Relaxed surfaces of Fe4PdRh3 (P4/mmm)

Miller indices refer to the conventional cell with roughly a = 6.0 Å, c = 3.0 Å. A slab's termination, or an adsorbate's site, needn't be the most stable one. Unless it was free, the lattice is the bulk crystal's, which may come from another functional.

A (201) slab (24 Fe, 6 Pd and 18 Rh atoms, net moment 100.4 μB), relaxed in r2SCAN with the first 16 atoms held:
48
Lattice="5.9874 0 0 0 8.5068 0 0 0 24.995" pbc="T T F"
Pd 0 0.079 11.434
Rh 2.994 0.079 11.434
Fe 1.512 2.216 11.423
Fe 4.475 2.216 11.423
Rh 0 4.332 11.434
Rh 2.994 4.332 11.434
Fe 1.512 6.448 11.445
Fe 4.475 6.448 11.445
Fe 1.512 4.363 13.55
Fe 4.475 4.363 13.55
Fe 1.512 0.087 13.572
Fe 4.475 0.087 13.572
Pd 0 2.225 13.561
Rh 2.994 2.225 13.561
Rh 0 6.478 13.561
Rh 2.994 6.478 13.561
Fe 1.524 2.148 7.14
Fe 4.464 2.148 7.14
Fe 1.554 6.452 7.082
Fe 4.433 6.452 7.082
Rh 0 0.041 7.329
Rh 2.994 0.051 7.322
Pd 0 4.302 7.253
Rh 2.994 4.297 7.306
Pd 0 6.382 9.233
Fe 1.505 0.051 9.296
Fe 4.483 0.051 9.296
Rh 0 2.191 9.322
Rh 2.994 2.17 9.315
Fe 1.522 4.287 9.295
Fe 4.465 4.287 9.295
Rh 2.994 6.432 9.315
Rh 0 0.113 15.673
Rh 2.994 0.133 15.68
Fe 1.505 2.253 15.699
Fe 4.483 2.253 15.699
Rh 2.994 4.378 15.68
Fe 1.522 6.524 15.7
Fe 4.465 6.524 15.7
Pd 0 4.429 15.762
Rh 0 2.263 17.666
Rh 2.994 2.253 17.673
Pd 0 6.508 17.742
Rh 2.994 6.514 17.689
Fe 1.524 0.156 17.856
Fe 4.464 0.156 17.856
Fe 1.554 4.359 17.914
Fe 4.433 4.359 17.914

A (100) slab (12 Fe, 3 Pd and 9 Rh atoms, net moment 50.4 μB), relaxed in r2SCAN with the first 8 atoms held:
24
Lattice="3.0215 0 0 0 5.9874 0 0 0 30.7898" pbc="T T F"
Pd 0 0 13.157
Rh 0 2.994 13.157
Fe 1.511 1.512 14.67
Fe 1.511 4.475 14.67
Rh 0 0 16.151
Rh 0 2.994 16.151
Fe 1.511 1.512 17.632
Fe 1.511 4.475 17.632
Pd 0 0 7.153
Rh 0 2.994 7.319
Fe 1.511 1.486 8.592
Fe 1.511 4.501 8.592
Rh 0 0 10.185
Rh 0 2.994 10.164
Fe 1.511 1.516 11.624
Fe 1.511 4.472 11.624
Pd 0 0 19.108
Rh 0 2.994 19.163
Fe 1.511 1.467 20.666
Fe 1.511 4.52 20.666
Rh 0 2.994 22.123
Rh 0 0 22.203
Fe 1.511 1.662 23.58
Fe 1.511 4.326 23.58

A (301) slab (32 Fe, 8 Pd and 24 Rh atoms, net moment 134.3 μB), relaxed in r2SCAN with the first 24 atoms held:
64
Lattice="5.9874 0 0 0 10.8634 0 0 0 27.2332" pbc="T T F"
Rh 0 0.871 11.333
Rh 2.994 0.871 11.333
Fe 1.512 9.658 11.737
Fe 4.475 9.658 11.737
Pd 0 7.563 12.166
Rh 2.994 7.563 12.166
Fe 1.512 5.469 12.595
Fe 4.475 5.469 12.595
Rh 0 3.392 12.999
Rh 2.994 3.392 12.999
Fe 1.512 1.315 13.402
Fe 4.475 1.315 13.402
Pd 0 10.085 13.831
Rh 2.994 10.085 13.831
Fe 1.512 7.991 14.26
Fe 4.475 7.991 14.26
Rh 0 5.913 14.664
Rh 2.994 5.913 14.664
Fe 1.512 3.836 15.067
Fe 4.475 3.836 15.067
Pd 0 1.742 15.496
Rh 2.994 1.742 15.496
Fe 1.512 10.512 15.926
Fe 4.475 10.512 15.926
Pd 0 10.829 7.294
Rh 2.994 10.773 7.342
Fe 1.52 8.751 7.58
Fe 4.467 8.751 7.58
Rh 0 6.744 8.146
Rh 2.994 6.745 8.143
Fe 1.547 4.661 8.287
Fe 4.44 4.661 8.287
Pd 0 2.607 8.826
Rh 2.994 2.622 8.91
Fe 1.532 0.516 9.215
Fe 4.455 0.516 9.215
Rh 0 9.279 9.674
Rh 2.994 9.253 9.687
Fe 1.503 7.162 10.074
Fe 4.485 7.162 10.074
Pd 0 5.007 10.436
Rh 2.994 5.056 10.502
Fe 1.512 2.951 10.892
Fe 4.476 2.951 10.892
Rh 0 8.453 16.324
Rh 2.994 8.466 16.338
Fe 1.521 6.4 16.771
Fe 4.467 6.4 16.771
Rh 2.994 4.27 17.15
Pd 0 4.334 17.194
Fe 1.509 2.172 17.59
Fe 4.478 2.172 17.59
Rh 0 0.027 17.95
Rh 2.994 0.034 17.963
Fe 1.53 8.892 18.583
Fe 4.457 8.892 18.583
Rh 2.994 6.726 18.729
Pd 0 6.746 18.78
Fe 1.553 4.655 19.343
Fe 4.435 4.655 19.343
Rh 2.994 2.542 19.514
Rh 0 2.579 19.49
Fe 1.473 0.44 19.923
Fe 4.514 0.44 19.923

A (110) slab (16 Fe, 4 Pd and 12 Rh atoms, net moment 67 μB), relaxed in r2SCAN with the first 16 atoms held:
32
Lattice="3.0215 0 0 0 8.4674 0 0 0 29.1798" pbc="T T F"
Fe 1.511 0 11.447
Rh 0 2.117 11.426
Fe 1.511 4.234 11.404
Rh 0 6.351 11.426
Rh 0 0 13.542
Fe 1.511 2.095 13.542
Pd 0 4.234 13.542
Fe 1.511 6.372 13.542
Fe 1.511 0 15.637
Rh 0 2.117 15.659
Fe 1.511 4.234 15.681
Rh 0 6.351 15.659
Pd 0 0 17.776
Fe 1.511 2.139 17.776
Rh 0 4.234 17.776
Fe 1.511 6.329 17.776
Fe 1.511 0 7.054
Fe 1.511 4.234 7.142
Rh 0 2.115 7.323
Rh 0 6.353 7.323
Pd 0 0 9.29
Fe 1.511 2.138 9.285
Rh 0 4.234 9.318
Fe 1.511 6.329 9.285
Fe 1.511 0 19.906
Rh 0 2.131 19.89
Fe 1.511 4.234 19.905
Rh 0 6.336 19.89
Rh 0 0 21.872
Pd 0 4.234 21.954
Fe 1.511 2.067 22.051
Fe 1.511 6.401 22.051
